Relaxed crystal structures

(NO2)(PO3) (P63/m), relaxed in r2SCAN+rVV10:
{"group": "P6_3/m", "cell": {"a": 5.816, "c": 6.372}, "sites": [["P", "2a", 0, 0, 0.25], ["N", "2c", "1/3", "2/3", 0.25], ["O", "4f", "1/3", "2/3", 0.0745], ["O", "6h", 0.2869, 0.0861, 0.25]]}

(NO2)(PO3) (P21), relaxed in r2SCAN+rVV10:
{"group": "P2_1", "cell": {"a": 8.267, "b": 4.297, "c": 6.718, "beta": 134.66}, "sites": [["P", "2a", 0.1604, 0, 0.1], ["O", "2a", 0.0267, 0.2419, 0.1228], ["O", "2a", 0.2528, 0.1387, 0.9986], ["O", "2a", 0.3233, 0.8335, 0.3855], ["N", "2a", 0.6869, 0.4146, 0.365], ["O", "2a", 0.5826, 0.6371, 0.2454], ["O", "2a", 0.7887, 0.2188, 0.3755]]}

(NO2)(PO3) (P21), relaxed in r2SCAN+rVV10:
{"group": "P2_1", "cell": {"a": 19.019, "b": 4.912, "c": 7.172, "beta": 78.22}, "sites": [["P", "2a", 0.1152, 0.2516, 0.2405], ["P", "2a", 0.128, 0.7501, 0.7305], ["P", "2a", 0.0457, 0.7512, 0.1322], ["P", "2a", 0.1953, 0.25, 0.5498], ["O", "2a", 0.0625, 0.0006, 0.2533], ["O", "2a", 0.0625, 0.503, 0.2545], ["O", "2a", 0.1814, 0.0009, 0.6928], ["O", "2a", 0.1813, 0.4991, 0.6927], ["O", "2a", 0.11, 0.7505, -0.0448], ["O", "2a", 0.1276, 0.2509, 0.453], ["O", "2a", 0.1771, 0.2537, 0.0852], ["O", "2a", 0.0699, 0.7507, 0.6286], ["O", "2a", 0.9725, 0.7511, 0.1004], ["O", "2a", 0.2656, 0.2482, 0.4265], ["O", "2a", 0.2019, 0.7588, 0.286], ["O", "2a", 0.2665, 0.7502, -0.0008], ["N", "2a", 0.2587, 0.7505, 0.1696], ["O", "2a", 0.3185, 0.7449, 0.2471], ["N", "2a", 0.3711, 0.4691, 0.1726], ["O", "2a", 0.4142, 0.4701, 0.2664], ["O", "2a", 0.3533, 1.3416, 0.0533], ["O", "2a", 0.3477, 0.6373, 0.6296], ["O", "2a", 0.3623, 0.0681, 0.6867], ["N", "2a", 0.3721, 0.8324, 0.685], ["O", "2a", 0.4335, 0.7731, 0.8108], ["N", "2a", 0.4796, 0.5499, 0.7508], ["O", "2a", 0.5103, 0.4806, 0.8741], ["O", "2a", 0.4845, 0.4657, 0.5922]]}

(NO2)(PO3) (Pmna), relaxed in r2SCAN+rVV10:
{"group": "Pmna", "cell": {"a": 11.66, "b": 7.035, "c": 4.526}, "sites": [["P", "4g", 0.25, 0.1439, 0.25], ["N", "2a", 0, 0, 0], ["N", "2d", 0, 0.5, 0], ["O", "4e", 0.2979, 0, 0], ["O", "4h", 0, 0.0633, 0.7735], ["O", "4h", 0, 0.4423, 0.7715], ["O", "8i", 0.1466, 0.2448, 0.1394]]}

(NO2)(PO3) (I-4), relaxed in r2SCAN+rVV10:
{"group": "I-4", "cell": {"a": 12.167, "c": 5}, "sites": [["P", "8g", 0.1031, 0.1318, -0.0448], ["O", "8g", 0.1243, 0.0077, 0.8679], ["O", "8g", 0.1883, 0.1671, 0.1684], ["O", "8g", 0.2032, 0.911, 0.2765], ["N", "8g", 0.3052, 0.0989, 0.2449], ["O", "8g", 0.3149, 0.1003, 0.4751], ["O", "8g", 0.3529, 0.0718, 0.0539]]}

(NO2)(PO3) (P212121), relaxed in r2SCAN+rVV10:
{"group": "P2_12_12_1", "cell": {"a": 19.73, "b": 4.911, "c": 7.08}, "sites": [["P", "4a", 0.242, 0.2512, 0.9124], ["P", "4a", 0.3213, 0.2493, 0.2637], ["O", "4a", 0.3078, 0.0006, 0.4004], ["O", "4a", 0.3094, 0.5012, 0.3988], ["O", "4a", 0.2568, 0.2521, 0.1317], ["O", "4a", 0.299, 0.2549, 0.7841], ["O", "4a", 0.3873, 0.2431, 0.1761], ["O", "4a", 0.328, 0.7567, -0.0008], ["O", "4a", 0.3881, 0.76, 0.7419], ["N", "4a", 0.3811, 0.7477, 0.9103], ["O", "4a", 0.4381, 0.7241, 0.019], ["N", "4a", 0.4827, 0.4383, 0.9602], ["O", "4a", 0.5252, 0.4203, 0.0731], ["O", "4a", 0.4616, 0.3243, 0.8283]]}

(NO2)(PO3) (P21), relaxed in r2SCAN+rVV10:
{"group": "P2_1", "cell": {"a": 20.447, "b": 4.922, "c": 7.01, "beta": 80.28}, "sites": [["P", "2a", 0.1033, 0.2503, 0.2604], ["P", "2a", 0.1212, 0.75, 0.7483], ["P", "2a", 0.0408, 0.7503, 0.1432], ["P", "2a", 0.1817, 0.25, 0.5723], ["O", "2a", 0.0546, -0.0009, 0.2716], ["O", "2a", 0.0547, 0.5016, 0.2717], ["O", "2a", 0.1704, 0.0007, 0.7169], ["O", "2a", 0.1702, 0.4989, 0.7175], ["O", "2a", 0.1028, 0.7506, 0.9762], ["O", "2a", 0.1167, 0.2502, 0.4765], ["O", "2a", 0.1598, 0.2507, 0.1054], ["O", "2a", 0.0678, 0.7501, 0.6374], ["O", "2a", 0.9743, 0.7503, 0.0949], ["O", "2a", 0.2445, 0.2513, 0.4425], ["O", "2a", 0.1877, 0.7538, 0.3152], ["O", "2a", 0.2504, 0.7384, 0.0317], ["N", "2a", 0.2391, 0.7424, 0.2023], ["N", "2a", 0.313, 0.7218, 0.3113], ["O", "2a", 0.3035, 0.7517, 0.4805], ["O", "2a", 0.3595, 0.6789, 0.19], ["O", "2a", 0.3026, 0.2322, 0.8346], ["O", "2a", 0.348, 0.3726, 0.759], ["N", "2a", 0.4552, 0.3301, 0.3492], ["N", "2a", 0.5296, 0.2299, 0.1888], ["O", "2a", 0.5738, 0.3836, 0.1923], ["O", "2a", 0.4622, 0.5343, 0.4342], ["O", "2a", 0.5227, 0.0252, 0.1046], ["O", "2a", 0.4099, 0.1809, 0.346]]}

PNO4 (P21), relaxed in r2SCAN+rVV10:
{"group": "P2_1", "cell": {"a": 6.432, "b": 4.479, "c": 5.888, "beta": 112.22}, "sites": [["P", "2a", 0.1544, 0, 0.1071], ["O", "2a", 0.0807, 0.3449, 0.0505], ["O", "2a", 0.3225, -0.0663, 0.9927], ["O", "2a", 0.2212, 0.9505, 0.374], ["N", "2a", 0.6225, 0.0918, 0.2947], ["O", "2a", 0.7491, 0.9181, 0.337]]}

(NO2)(PO3) (Cc), relaxed in r2SCAN+rVV10:
{"group": "Cc", "cell": {"a": 5.03, "b": 17.505, "c": 4.887, "beta": 59.36}, "sites": [["P", "4a", 0.118, 0.0483, 0.218], ["O", "4a", -0.002, 0.0059, 0.0179], ["O", "4a", 0.4421, 0.069, 0.0578], ["O", "4a", -0.1354, 0.1148, 0.3476], ["N", "4a", -0.1459, 0.1673, 0.6041], ["O", "4a", 0.1534, 0.2881, 0.1843], ["O", "4a", 0.0443, 0.1554, 0.6733]]}

P4O10 (R3c), relaxed in r2SCAN+rVV10:
{"group": "R3c", "cell": {"a": 9.925, "c": 13.397}, "sites": [["P", "6a", 0, 0, 0.131], ["O", "6a", 0, 0, 0.2383], ["P", "18b", 0.1658, 0.0054, 0.9596], ["O", "18b", 0.3046, 0.0098, 0.9237], ["O", "18b", 0.1485, 0.0072, 0.0785], ["O", "18b", 0.1426, 0.1475, 0.9268]]}

(NO2)(PO3) (Cc), relaxed in HSE06+D3:
{"group": "Cc", "cell": {"a": 5.126, "b": 17.946, "c": 4.875, "beta": 59.31}, "sites": [["P", "4a", 0.118, 0.0469, 0.218], ["O", "4a", -0.0006, 0.005, 0.0202], ["O", "4a", 0.4344, 0.0672, 0.0558], ["O", "4a", -0.132, 0.1116, 0.3432], ["N", "4a", -0.1421, 0.1642, 0.5768], ["O", "4a", 0.1671, 0.2913, 0.1467], ["O", "4a", 0.0384, 0.1544, 0.6557]]}

(NO2)(PO3) (P-1), relaxed in r2SCAN+rVV10:
{"group": "P-1", "cell": {"a": 20.3, "b": 4.924, "c": 7.008, "alpha": 90.04, "beta": 90.34, "gamma": 96.87}, "sites": [["P", "2i", 0.1033, 0.301, 0.3129], ["P", "2i", 0.1212, 0.8097, 0.81], ["P", "2i", 0.0408, 0.7702, 0.164], ["P", "2i", 0.1816, 0.3394, 0.665], ["O", "2i", 0.0546, 0.0259, 0.2994], ["O", "2i", 0.0547, 0.5285, 0.2995], ["O", "2i", 0.1702, 0.0847, 0.8038], ["O", "2i", 0.1702, 0.5828, 0.8042], ["O", "2i", 0.1028, 0.801, 0.0286], ["O", "2i", 0.1166, 0.3075, 0.536], ["O", "2i", 0.1599, 0.3291, 0.1869], ["O", "2i", 0.0677, 0.7833, 0.6719], ["O", "2i", 0.9743, 0.7372, 0.0818], ["O", "2i", 0.2444, 0.3718, 0.5672], ["O", "2i", 0.1881, 0.8465, 0.4114], ["O", "2i", 0.2525, 0.8574, 0.1636], ["N", "2i", 0.24, 0.8578, 0.3277], ["N", "2i", 0.3128, 0.8714, 0.4794], ["O", "2i", 0.3024, 0.9032, 0.6426], ["O", "2i", 0.3598, 0.8437, 0.3857], ["O", "2i", 0.3009, 0.3776, 0.9865], ["O", "2i", 0.3475, 0.5092, 0.911], ["N", "2i", 0.4637, 0.5367, 0.5638], ["O", "2i", 0.4729, 0.7434, 0.6528], ["O", "2i", 0.4175, 0.3692, 0.5395], ["N", "2i", 0.5384, 0.0752, 0.9481], ["O", "2i", 0.5322, 0.2772, 0.8601], ["O", "2i", 0.5834, 0.9514, 0.9836]]}

(NO2)(PO3) (P21/m), relaxed in r2SCAN+rVV10:
{"group": "P2_1/m", "cell": {"a": 4.91, "b": 4.913, "c": 13.123, "beta": 93.19}, "sites": [["P", "2e", -0.0022, 0.25, 0.1347], ["P", "2e", 0.6993, 0.25, 0.9221], ["N", "2e", 0.2004, 0.25, 0.4465], ["N", "2e", 0.253, 0.25, 0.6501], ["O", "2e", 0.0166, 0.25, 0.6564], ["O", "2e", 0.3263, 0.25, 0.3703], ["O", "2e", 0.3753, 0.25, 0.5336], ["O", "2e", 0.4096, 0.25, 0.939], ["O", "2e", 0.4486, 0.25, 0.7048], ["O", "2e", 0.7913, 0.25, 0.2086], ["O", "2e", 0.9018, 0.25, 0.0183], ["O", "2e", 0.9576, 0.25, 0.4546], ["O", "4f", 0.2016, 0.5001, 0.1414]]}
